Relaxed structures from a DFT study of Ge on Al's site at the intrinsic stacking fault on (111) in AlSb (F-43m)

They can include metastable forms, forms that only their symmetry keeps from distorting, and reference structures, such as a clean host or a free molecule. Many lattices were held, and may come from another functional. Learned potentials proposed many of the starting structures, and made any amorphous part.

A periodic cell with the fault and a point defect at one site (95 Al, 1 Ge and 96 Sb atoms, charge +1), relaxed in r2SCAN:
192
Lattice="13.1117 -7.5701 0 0 15.1401 0 0 0 28.5801" pbc="T T T"
Sb 6.556 -3.785 2.658
Sb 10.925 -3.785 2.655
Sb 0 0 2.656
Sb 4.371 0 2.656
Sb 8.742 -0.001 2.658
Sb 2.185 3.785 2.656
Sb 6.557 3.786 2.655
Sb 10.926 3.785 2.658
Sb 0 7.571 2.658
Sb 4.37 7.571 2.658
Sb 8.741 7.57 2.658
Sb 2.185 11.354 2.655
Al 8.742 -5.047 3.545
Al 2.186 -1.263 3.54
Al 6.556 -1.261 3.543
Al 10.927 -1.262 3.545
Al -0.001 2.524 3.54
Al 4.371 2.524 3.54
Al 8.741 2.522 3.545
Al 2.186 6.308 3.543
Al 6.555 6.308 3.545
Al 10.926 6.308 3.544
Al 0 10.094 3.545
Al 4.371 10.094 3.545
Sb 8.743 -5.048 6.225
Sb 6.558 -1.262 6.222
Sb 10.929 -1.261 6.225
Sb -0.001 2.525 6.22
Sb 4.375 2.526 6.22
Sb 8.742 2.523 6.225
Sb 2.186 6.31 6.222
Sb 6.556 6.309 6.225
Sb 10.927 6.308 6.223
Sb 0 10.095 6.225
Sb 4.372 10.095 6.225
Sb 2.187 13.876 6.22
Al 10.929 -6.31 7.109
Al 4.373 -2.521 7.109
Al 8.743 -2.523 7.108
Al 2.187 1.262 7.089
Al 6.556 1.26 7.109
Al 10.928 1.262 7.112
Al 0.004 5.047 7.109
Al 4.369 5.047 7.109
Al 8.742 5.047 7.108
Al 2.186 8.833 7.108
Al 6.557 8.832 7.112
Al 0 12.62 7.109
Sb 10.927 -6.307 9.792
Sb 4.372 -2.524 9.792
Sb 8.741 -2.522 9.787
Sb 2.188 1.262 9.774
Sb 6.559 1.263 9.792
Sb 10.928 1.263 9.792
Sb 0.001 5.048 9.792
Sb 4.373 5.048 9.792
Sb 8.744 5.048 9.787
Sb 2.187 8.831 9.787
Sb 6.557 8.832 9.792
Sb 0.002 12.616 9.792
Al 6.559 -3.784 10.685
Al 10.925 -3.783 10.68
Al 0.011 0.006 10.661
Al 4.364 0.006 10.662
Al 8.744 -0.001 10.685
Al 2.187 3.776 10.662
Al 6.561 3.787 10.679
Al 10.927 3.786 10.685
Al 0.003 7.572 10.685
Al 4.371 7.572 10.685
Al 8.742 7.569 10.685
Al 2.187 11.352 10.68
Sb 6.548 -3.775 13.374
Sb 10.913 -3.777 13.369
Sb 0 -0.001 13.377
Sb 4.373 -0.001 13.377
Sb 8.729 0.003 13.374
Sb 2.186 3.788 13.377
Sb 6.572 3.794 13.368
Sb 10.936 3.796 13.375
Sb 0.005 7.558 13.375
Sb 4.367 7.558 13.375
Sb 8.756 7.573 13.375
Sb 2.186 11.338 13.369
Al 10.919 -6.279 14.301
Al 8.731 -2.517 14.291
Al 13.082 -2.53 14.301
Ge 2.187 1.262 14.283
Al 6.566 1.291 14.301
Al 10.927 1.262 14.283
Al 4.402 5.04 14.301
Al 8.752 5.053 14.291
Al 2.186 8.82 14.291
Al 6.556 8.832 14.282
Al 0.022 12.594 14.301
Al 4.35 12.594 14.301
Sb 10.916 -6.301 16.977
Sb 8.74 -2.522 16.972
Sb 13.1 -2.518 16.976
Sb 2.186 1.262 16.977
Sb 6.567 1.27 16.976
Sb 10.926 1.262 16.966
Sb 8.743 5.048 16.972
Sb 4.383 5.052 16.976
Sb 2.185 8.83 16.972
Sb 6.556 8.831 16.966
Sb 0.002 12.603 16.977
Sb 4.37 12.603 16.977
Al 10.92 -3.781 17.881
Al 4.4 -0.016 17.854
Al 8.749 -0.002 17.872
Al 13.11 0.009 17.872
Al 2.186 3.818 17.854
Al 6.563 3.789 17.881
Al 10.921 3.78 17.873
Al 4.373 7.578 17.872
Al 8.734 7.568 17.873
Al 13.085 7.554 17.854
Al 2.186 11.347 17.881
Al 6.563 11.349 17.872
Sb 10.921 -3.783 20.548
Sb 0.007 0.004 20.528
Sb 4.361 0.004 20.529
Sb 8.74 0.002 20.542
Sb 13.109 -0.002 20.542
Sb 2.184 3.775 20.529
Sb 6.558 3.787 20.548
Sb 10.927 3.784 20.542
Sb 4.371 7.568 20.542
Sb 8.74 7.572 20.542
Sb 2.184 11.35 20.548
Sb 6.553 11.354 20.542
Al 13.108 -5.045 21.431
Al 6.552 -1.261 21.425
Al 10.923 -1.26 21.438
Al 4.372 2.525 21.432
Al 8.743 2.523 21.438
Al 13.11 2.52 21.438
Al 2.184 6.305 21.425
Al 6.557 6.31 21.438
Al 10.928 6.31 21.425
Al 4.371 10.09 21.438
Al 8.737 10.093 21.438
Al 2.184 13.875 21.431
Sb 2.183 -1.261 24.104
Sb 6.55 -1.26 24.1
Sb 10.924 -1.262 24.109
Sb -0.001 2.522 24.104
Sb 4.368 2.522 24.105
Sb 8.741 2.523 24.11
Sb 13.11 2.521 24.11
Sb 2.184 6.303 24.1
Sb 6.555 6.309 24.11
Sb 10.929 6.31 24.1
Sb 4.369 10.092 24.11
Sb 8.738 10.093 24.11
Al 10.925 -6.309 24.996
Al 8.736 -2.522 24.995
Al 13.11 -2.524 24.996
Al 2.184 1.261 24.997
Al 6.554 1.261 24.996
Al 10.925 1.261 25.002
Al 4.369 5.046 24.996
Al 8.743 5.048 24.995
Al 2.184 8.827 24.995
Al 6.554 8.831 25.002
Al -0.001 12.616 24.996
Al 4.368 12.616 24.996
Sb 10.925 -6.309 27.671
Sb 4.369 -2.524 27.671
Sb 8.738 -2.523 27.67
Sb 2.184 1.261 27.671
Sb 6.555 1.261 27.671
Sb 10.925 1.261 27.675
Sb -0.001 5.046 27.671
Sb 4.369 5.046 27.671
Sb 8.742 5.047 27.67
Sb 2.184 8.829 27.67
Sb 6.555 8.831 27.675
Sb -0.001 12.616 27.671
Al 6.554 -3.785 28.562
Al 10.924 -3.785 28.558
Al -0.001 0 28.56
Al 4.369 0 28.559
Al 8.739 0 28.561
Al 2.184 3.785 28.559
Al 6.556 3.785 28.558
Al 10.926 3.785 28.561
Al -0.001 7.569 28.562
Al 4.369 7.569 28.561
Al 8.741 7.57 28.561
Al 2.184 11.353 28.558

A periodic cell with the fault and a point defect at one site (95 Al, 1 Ge and 96 Sb atoms, charge +1), relaxed in r2SCAN:
192
Lattice="13.1117 -7.5701 0 0 15.1401 0 0 0 28.5801" pbc="T T T"
Sb 6.56 -3.788 2.66
Sb 10.924 -3.783 2.654
Sb -0.001 0 2.651
Sb 4.373 -0.001 2.654
Sb 8.741 0 2.653
Sb 2.186 3.787 2.654
Sb 6.55 3.782 2.66
Sb 10.924 3.782 2.654
Sb 0 7.576 2.66
Sb 4.37 7.57 2.653
Sb 8.737 7.57 2.654
Sb 2.186 11.353 2.654
Al 8.747 -5.05 3.548
Al 2.186 -1.263 3.53
Al 6.558 -1.263 3.541
Al 10.926 -1.259 3.541
Al -0.001 2.525 3.529
Al 4.364 2.52 3.549
Al 8.738 2.522 3.541
Al 2.185 6.311 3.541
Al 6.553 6.306 3.541
Al 10.924 6.307 3.529
Al -0.001 10.1 3.549
Al 4.372 10.092 3.541
Sb 8.745 -5.05 6.235
Sb 2.194 -1.267 6.212
Sb 6.561 -1.265 6.221
Sb 10.926 -1.256 6.221
Sb -0.001 2.534 6.212
Sb 4.365 2.519 6.236
Sb 8.736 2.52 6.221
Sb 2.185 6.314 6.221
Sb 6.55 6.305 6.221
Sb 10.916 6.303 6.211
Sb 0 10.1 6.236
Sb 4.375 10.09 6.221
Al 10.943 -6.319 7.088
Al 4.379 -2.529 7.107
Al 8.747 -2.523 7.114
Al 2.167 1.251 7.09
Al 6.554 1.256 7.115
Al 10.923 1.266 7.115
Al 4.364 5.047 7.115
Al 8.731 5.041 7.107
Al 0 5.057 7.107
Al 2.189 8.836 7.114
Al 6.557 8.826 7.115
Al -0.001 12.638 7.089
Sb 10.921 -6.305 9.789
Sb 4.385 -2.531 9.784
Sb 8.749 -2.531 9.791
Sb 2.191 1.264 9.791
Sb 6.546 1.257 9.792
Sb 10.929 1.273 9.792
Sb 4.362 5.039 9.792
Sb 8.727 5.038 9.784
Sb 0 5.063 9.784
Sb 2.183 8.843 9.791
Sb 6.566 8.827 9.792
Sb 0.001 12.61 9.791
Al 6.567 -3.792 10.702
Al 10.946 -3.762 10.714
Ge 0 0 10.69
Al 4.381 -0.028 10.714
Al 8.742 0 10.7
Al 2.166 3.807 10.714
Al 6.546 3.779 10.702
Al 10.898 3.791 10.713
Al 8.731 7.542 10.713
Al 0 7.582 10.702
Al 4.37 7.57 10.7
Al 2.215 11.361 10.714
Sb 6.558 -3.787 13.384
Sb 10.928 -3.772 13.389
Sb 0 0 13.387
Sb 4.383 -0.008 13.39
Sb 8.742 -0.001 13.383
Sb 2.185 3.798 13.39
Sb 6.555 3.784 13.384
Sb 10.915 3.779 13.389
Sb 0 7.572 13.384
Sb 4.371 7.57 13.383
Sb 8.73 7.562 13.389
Sb 2.198 11.349 13.389
Al 10.9 -6.293 14.271
Al 4.378 -2.528 14.3
Al 8.735 -2.519 14.293
Al 2.213 1.277 14.271
Al 6.564 1.265 14.293
Al 10.926 1.253 14.293
Al 8.735 5.042 14.299
Al 0 5.054 14.299
Al 4.378 5.051 14.293
Al 2.186 8.823 14.293
Al 6.548 8.835 14.293
Al 0.001 12.585 14.271
Sb 10.934 -6.312 16.957
Sb 4.375 -2.525 16.978
Sb 8.743 -2.523 16.974
Sb 2.181 1.259 16.958
Sb 6.558 1.262 16.974
Sb 10.927 1.262 16.974
Sb 4.372 5.048 16.974
Sb 8.74 5.045 16.977
Sb 0.002 5.05 16.977
Sb 2.186 8.832 16.973
Sb 6.557 8.831 16.974
Sb 0.001 12.624 16.957
Al 6.56 -3.787 17.872
Al 10.929 -3.786 17.863
Al 0.002 0.001 17.866
Al 4.371 0 17.864
Al 8.743 0 17.871
Al 2.186 3.785 17.864
Al 6.555 3.784 17.872
Al 10.929 3.786 17.863
Al 0.001 7.574 17.872
Al 4.372 7.571 17.871
Al 8.744 7.57 17.863
Al 2.186 11.357 17.863
Sb 6.557 -3.785 20.542
Sb 10.927 -3.788 20.535
Sb 0.001 0 20.538
Sb 4.369 0.002 20.536
Sb 8.742 0 20.541
Sb 2.187 3.782 20.536
Sb 6.557 3.785 20.542
Sb 10.93 3.786 20.536
Sb 0.001 7.57 20.542
Sb 4.372 7.57 20.541
Sb 8.745 7.572 20.535
Sb 2.183 11.356 20.536
Al 8.742 -5.047 21.43
Al 2.187 -1.262 21.429
Al 6.555 -1.26 21.429
Al 10.927 -1.264 21.428
Al 0.001 2.524 21.429
Al 4.372 2.524 21.431
Al 8.744 2.524 21.428
Al 2.187 6.306 21.428
Al 6.559 6.31 21.428
Al 10.927 6.308 21.429
Al 0.001 10.093 21.431
Al 4.37 10.095 21.428
Sb 8.742 -5.047 24.104
Sb 2.186 -1.262 24.104
Sb 6.555 -1.261 24.104
Sb 10.927 -1.263 24.103
Sb 0.001 2.523 24.104
Sb 4.371 2.523 24.105
Sb 8.743 2.524 24.103
Sb 2.186 6.307 24.103
Sb 6.558 6.309 24.103
Sb 10.927 6.308 24.104
Sb 0 10.093 24.104
Sb 4.37 10.094 24.103
Al 10.927 -6.308 24.992
Al 4.371 -2.524 24.994
Al 8.741 -2.523 24.991
Al 2.186 1.262 24.992
Al 6.557 1.262 24.992
Al 10.927 1.261 24.991
Al 0.001 5.047 24.994
Al 4.372 5.047 24.992
Al 8.742 5.047 24.994
Al 2.186 8.831 24.991
Al 6.556 8.832 24.991
Al 0.001 12.616 24.992
Sb 10.926 -6.308 27.668
Sb 4.372 -2.524 27.672
Sb 8.74 -2.523 27.668
Sb 2.186 1.262 27.669
Sb 6.556 1.262 27.668
Sb 10.926 1.261 27.668
Sb 0 5.048 27.672
Sb 4.371 5.047 27.668
Sb 8.739 5.046 27.672
Sb 2.185 8.831 27.668
Sb 6.555 8.832 27.668
Sb 0 12.616 27.668
Al 6.558 -3.787 28.559
Al 10.926 -3.785 28.554
Al 0 0 28.552
Al 4.371 0 28.555
Al 8.741 0 28.554
Al 2.186 3.785 28.555
Al 6.554 3.783 28.559
Al 10.927 3.784 28.555
Al 0 7.573 28.559
Al 4.371 7.57 28.554
Al 8.74 7.57 28.554
Al 2.185 11.354 28.555

A periodic cell with the fault and a point defect at one site (95 Al, 1 Ge and 96 Sb atoms, charge +1), relaxed in r2SCAN:
192
Lattice="13.1117 -7.5701 0 0 15.1401 0 0 0 28.5801" pbc="T T T"
Sb 6.555 -3.785 2.658
Sb 10.928 -3.786 2.659
Sb 0.001 -0.001 2.659
Sb 4.372 -0.001 2.659
Sb 8.742 -0.001 2.662
Sb 2.187 3.784 2.659
Sb 6.559 3.785 2.658
Sb 10.928 3.784 2.659
Sb 0.001 7.567 2.658
Sb 4.372 7.569 2.662
Sb 8.742 7.569 2.659
Sb 2.187 11.354 2.659
Al 8.742 -5.047 3.546
Al 2.187 -1.263 3.547
Al 6.557 -1.262 3.549
Al 10.928 -1.263 3.549
Al 0.001 2.523 3.547
Al 4.373 2.523 3.545
Al 8.743 2.523 3.549
Al 2.186 6.307 3.549
Al 6.558 6.308 3.549
Al 10.928 6.307 3.547
Al 0.001 10.091 3.546
Al 4.372 10.093 3.549
Sb 8.741 -5.046 6.223
Sb 2.187 -1.262 6.224
Sb 6.557 -1.262 6.226
Sb 10.928 -1.262 6.226
Sb 0.001 2.524 6.224
Sb 4.373 2.524 6.223
Sb 8.742 2.523 6.226
Sb 2.186 6.308 6.226
Sb 6.557 6.308 6.226
Sb 10.927 6.308 6.224
Sb 0.001 10.092 6.223
Sb 4.372 10.094 6.226
Al 10.927 -6.308 7.107
Al 4.372 -2.523 7.113
Al 8.743 -2.524 7.113
Al 2.188 1.262 7.107
Al 6.557 1.261 7.113
Al 10.927 1.262 7.113
Al 0.001 5.046 7.113
Al 4.371 5.046 7.113
Al 8.743 5.047 7.113
Al 2.187 8.832 7.113
Al 6.557 8.831 7.113
Al 0.001 12.615 7.108
Sb 10.924 -6.306 9.786
Sb 4.371 -2.523 9.792
Sb 8.742 -2.523 9.791
Sb 2.188 1.264 9.786
Sb 6.556 1.261 9.791
Sb 10.926 1.262 9.791
Sb 0 5.047 9.792
Sb 4.37 5.047 9.791
Sb 8.742 5.047 9.792
Sb 2.186 8.833 9.791
Sb 6.556 8.832 9.791
Sb 0 12.614 9.786
Al 6.557 -3.785 10.682
Al 10.927 -3.785 10.683
Al 0 0.001 10.661
Al 4.371 0.001 10.683
Al 8.742 0 10.685
Al 2.186 3.785 10.683
Al 6.556 3.785 10.682
Al 10.927 3.786 10.683
Al 0.001 7.571 10.682
Al 4.371 7.57 10.685
Al 8.742 7.571 10.683
Al 2.185 11.356 10.683
Sb 6.556 -3.785 13.373
Sb 10.926 -3.783 13.378
Sb -0.001 0.001 13.359
Sb 4.371 0 13.378
Sb 8.741 0.001 13.377
Sb 2.185 3.787 13.378
Sb 6.555 3.785 13.373
Sb 10.925 3.785 13.378
Sb 0 7.572 13.373
Sb 4.37 7.571 13.377
Sb 8.739 7.57 13.378
Sb 2.186 11.355 13.378
Al 10.934 -6.313 14.249
Al 2.176 1.257 14.249
Al -0.001 12.627 14.249
Al 4.372 -2.524 14.269
Al 8.738 -2.523 14.272
Al 6.556 1.264 14.272
Al 10.927 1.26 14.273
Al -0.001 5.05 14.269
Al 4.372 5.047 14.272
Al 8.738 5.046 14.269
Al 2.183 8.831 14.272
Al 6.554 8.834 14.273
Sb 10.924 -6.307 16.964
Sb 4.384 -2.531 16.958
Sb 8.749 -2.532 16.961
Sb 2.186 1.263 16.963
Sb 6.543 1.26 16.961
Sb 10.93 1.275 16.962
Sb 4.362 5.038 16.961
Sb 8.727 5.039 16.958
Sb 0 5.064 16.958
Sb 2.181 8.844 16.961
Sb 6.567 8.83 16.962
Sb 0 12.616 16.964
Al 6.567 -3.791 17.871
Al 10.946 -3.762 17.881
Ge 0 0.001 17.869
Al 4.38 -0.027 17.881
Al 8.741 0.001 17.864
Al 2.165 3.808 17.881
Al 6.545 3.78 17.871
Al 10.897 3.792 17.881
Al 8.732 7.543 17.881
Al 0 7.583 17.871
Al 4.37 7.571 17.864
Al 2.214 11.362 17.882
Sb 6.556 -3.785 20.541
Sb 10.917 -3.778 20.545
Sb 0 0 20.549
Sb 4.381 0.004 20.546
Sb 8.741 0 20.536
Sb 2.194 3.792 20.546
Sb 6.555 3.785 20.541
Sb 10.924 3.773 20.546
Sb 0 7.57 20.541
Sb 4.37 7.57 20.536
Sb 8.73 7.574 20.546
Sb 2.187 11.344 20.546
Al 8.736 -5.044 21.443
Al 2.214 -1.278 21.424
Al 6.564 -1.266 21.44
Al 10.925 -1.252 21.44
Al 4.376 2.526 21.443
Al 8.733 2.517 21.44
Al 0 2.556 21.424
Al 2.186 6.318 21.44
Al 6.547 6.305 21.44
Al 10.897 6.292 21.424
Al 0 10.087 21.443
Al 4.378 10.088 21.44
Sb 8.739 -5.046 24.112
Sb 2.177 -1.257 24.099
Sb 6.557 -1.261 24.11
Sb 10.925 -1.263 24.11
Sb 0 2.512 24.099
Sb 4.373 2.524 24.112
Sb 8.742 2.522 24.11
Sb 2.187 6.307 24.11
Sb 6.556 6.309 24.11
Sb 10.936 6.313 24.099
Sb 0 10.09 24.113
Sb 4.37 10.092 24.11
Al 10.924 -6.307 25.001
Al 4.369 -2.523 24.994
Al 8.741 -2.523 25.005
Al 2.189 1.263 25.001
Al 6.558 1.261 25.005
Al 10.926 1.26 25.005
Al 0 5.043 24.994
Al 4.372 5.047 25.005
Al 8.744 5.048 24.994
Al 2.186 8.83 25.005
Al 6.555 8.831 25.005
Al 0 12.612 25.001
Sb 10.928 -6.31 27.673
Sb 4.368 -2.523 27.668
Sb 8.741 -2.524 27.677
Sb 2.186 1.26 27.673
Sb 6.558 1.261 27.677
Sb 10.927 1.26 27.677
Sb 0.001 5.042 27.668
Sb 4.372 5.046 27.677
Sb 8.746 5.048 27.668
Sb 2.186 8.83 27.677
Sb 6.556 8.831 27.677
Sb 0.001 12.617 27.673
Al 6.554 -3.784 28.563
Al 10.927 -3.786 28.564
Al 0.001 -0.001 28.565
Al 4.372 -0.001 28.564
Al 8.742 -0.001 28.568
Al 2.186 3.784 28.564
Al 6.56 3.786 28.563
Al 10.928 3.784 28.564
Al 0.001 7.566 28.563
Al 4.372 7.569 28.568
Al 8.742 7.569 28.564
Al 2.186 11.354 28.564

A periodic cell with the fault and a point defect at one site (95 Al, 1 Ge and 96 Sb atoms, charge +1), relaxed in r2SCAN:
192
Lattice="13.1117 -7.5701 0 0 15.1401 0 0 0 28.5801" pbc="T T T"
Al 10.92 -3.782 -0.001
Al 6.561 3.788 -0.001
Al 2.185 11.349 -0.002
Sb 10.924 -3.785 2.668
Sb 0.008 0.004 2.653
Sb 4.361 0.004 2.652
Sb 8.741 0 2.665
Sb 13.11 -0.001 2.665
Sb 2.184 3.773 2.653
Sb 6.557 3.785 2.668
Sb 10.927 3.783 2.665
Sb 4.371 7.569 2.665
Sb 8.74 7.571 2.665
Sb 2.185 11.352 2.668
Sb 6.554 11.354 2.665
Al 6.552 -1.26 3.548
Al 2.185 6.304 3.548
Al 10.929 6.309 3.548
Al 13.108 -5.046 3.556
Al 10.925 -1.261 3.56
Al 4.373 2.524 3.556
Al 8.742 2.523 3.56
Al 6.556 6.309 3.56
Al -0.001 10.091 3.56
Al 4.37 10.091 3.56
Al 8.739 10.093 3.56
Al 2.185 13.875 3.556
Sb 8.74 -5.047 6.232
Sb 2.185 -1.262 6.228
Sb 6.552 -1.261 6.223
Sb 10.926 -1.262 6.232
Sb 0.001 2.522 6.228
Sb 4.369 2.522 6.228
Sb 8.742 2.522 6.232
Sb 2.185 6.303 6.223
Sb 6.556 6.308 6.232
Sb 10.93 6.309 6.223
Sb 0 10.092 6.232
Sb 4.371 10.092 6.232
Al 10.927 -6.309 7.119
Al 4.37 -2.524 7.119
Al 8.738 -2.523 7.117
Al 2.185 1.261 7.12
Al 6.556 1.261 7.119
Al 10.926 1.261 7.123
Al 0 5.046 7.119
Al 4.37 5.045 7.119
Al 8.744 5.047 7.117
Al 2.185 8.827 7.117
Al 6.556 8.831 7.123
Al 0 12.616 7.119
Sb 10.927 -6.309 9.793
Sb 4.371 -2.524 9.793
Sb 8.74 -2.523 9.792
Sb 2.186 1.261 9.794
Sb 6.556 1.261 9.793
Sb 10.927 1.261 9.797
Sb 0.001 5.046 9.793
Sb 4.371 5.046 9.793
Sb 8.743 5.047 9.791
Sb 2.186 8.829 9.792
Sb 6.557 8.831 9.797
Sb 0 12.616 9.793
Al 6.557 -3.785 10.69
Al 10.926 -3.785 10.686
Al 0.001 -0.001 10.689
Al 4.371 -0.001 10.689
Al 8.741 -0.001 10.69
Al 2.186 3.785 10.689
Al 6.557 3.785 10.686
Al 10.927 3.785 10.69
Al 0.002 7.569 10.69
Al 4.371 7.569 10.69
Al 8.742 7.569 10.69
Al 2.186 11.354 10.686
Sb 6.558 -3.784 13.378
Sb 10.928 -3.785 13.375
Sb 0 -0.001 13.377
Sb 4.373 -0.001 13.376
Sb 8.743 -0.002 13.378
Sb 2.187 3.786 13.377
Sb 6.557 3.785 13.374
Sb 10.926 3.785 13.378
Sb 0.003 7.571 13.378
Sb 4.371 7.571 13.378
Sb 8.742 7.569 13.378
Sb 2.187 11.355 13.375
Al 10.927 -6.308 14.272
Al 4.371 -2.525 14.272
Al 8.744 -2.525 14.277
Al 2.186 1.261 14.269
Al 6.558 1.262 14.271
Al 10.928 1.261 14.272
Al 0 5.047 14.272
Al 4.373 5.047 14.272
Al 8.74 5.045 14.276
Al 2.186 8.834 14.277
Al 6.557 8.832 14.272
Al 0.001 12.616 14.272
Sb 10.925 -6.308 16.962
Sb 4.374 -2.525 16.962
Sb 8.748 -2.525 16.968
Sb 2.187 1.262 16.958
Sb 6.56 1.262 16.962
Sb 10.928 1.262 16.961
Sb 0 5.05 16.962
Sb 4.374 5.05 16.962
Sb 8.738 5.045 16.968
Sb 2.187 8.838 16.968
Sb 6.558 8.832 16.961
Sb 0 12.615 16.962
Al 0 0 17.84
Al 4.374 0 17.839
Al 2.187 3.787 17.839
Al 6.56 -3.786 17.852
Al 10.934 -3.788 17.859
Al 8.745 -0.001 17.852
Al 6.552 3.782 17.859
Al 10.926 3.785 17.852
Al 0.002 7.574 17.852
Al 4.372 7.574 17.852
Al 8.741 7.569 17.852
Al 2.187 11.362 17.859
Sb 6.561 -3.787 20.531
Sb 10.932 -3.787 20.546
Sb 4.382 -0.005 20.52
Sb 8.747 -0.001 20.531
Sb 2.186 3.797 20.521
Sb 6.552 3.783 20.545
Sb 10.923 3.783 20.531
Sb 0.001 7.576 20.531
Sb 4.372 7.576 20.531
Sb 8.738 7.569 20.531
Sb 13.103 7.565 20.521
Sb 2.186 11.362 20.545
Al 6.566 -1.266 21.417
Al 10.933 -1.259 21.423
Al 2.187 -1.24 21.395
Al 0.019 2.514 21.395
Al 4.354 2.514 21.395
Al 8.741 2.519 21.423
Al 13.109 2.528 21.423
Al 2.186 6.32 21.417
Al 6.551 6.311 21.423
Al 10.918 6.304 21.417
Al 4.376 10.098 21.423
Al 8.744 10.089 21.423
Sb 8.751 -5.049 24.1
Sb 13.106 -5.043 24.098
Sb 6.57 -1.269 24.095
Sb 10.934 -1.269 24.1
Sb 4.376 2.527 24.098
Sb 8.731 2.521 24.1
Sb 2.185 6.324 24.095
Sb 6.548 6.301 24.1
Sb 10.913 6.301 24.095
Sb 0.003 10.104 24.1
Sb 4.368 10.105 24.1
Sb 2.185 13.873 24.098
Al 4.4 -2.517 25.016
Al 8.752 -2.529 25.005
Al 6.566 1.235 25.016
Ge 2.186 1.263 24.996
Al 10.927 1.262 25.002
Al 8.731 5.041 25.005
Al 0.019 5.07 25.016
Al 4.352 5.07 25.016
Al 13.083 5.052 25.016
Al 2.186 8.845 25.005
Al 6.556 8.832 25.002
Al 10.916 8.805 25.016
Sb 8.74 -2.523 27.676
Sb 13.102 -2.517 27.681
Sb 2.184 1.261 27.678
Sb 6.566 1.266 27.681
Sb 10.926 1.261 27.674
Sb 8.74 5.046 27.676
Sb 13.109 5.035 27.681
Sb 4.379 5.053 27.681
Sb 2.185 8.832 27.676
Sb 6.555 8.832 27.674
Sb 10.915 8.836 27.682
Sb 4.372 12.606 27.681
Al 6.563 -3.79 28.576
Al 4.397 -0.016 28.558
Al 8.749 -0.004 28.576
Al 2.185 3.816 28.558
Al 10.918 3.779 28.576
Al -0.001 7.579 28.576
Al 4.371 7.579 28.576
Al 8.732 7.566 28.576
Al 13.084 7.554 28.558
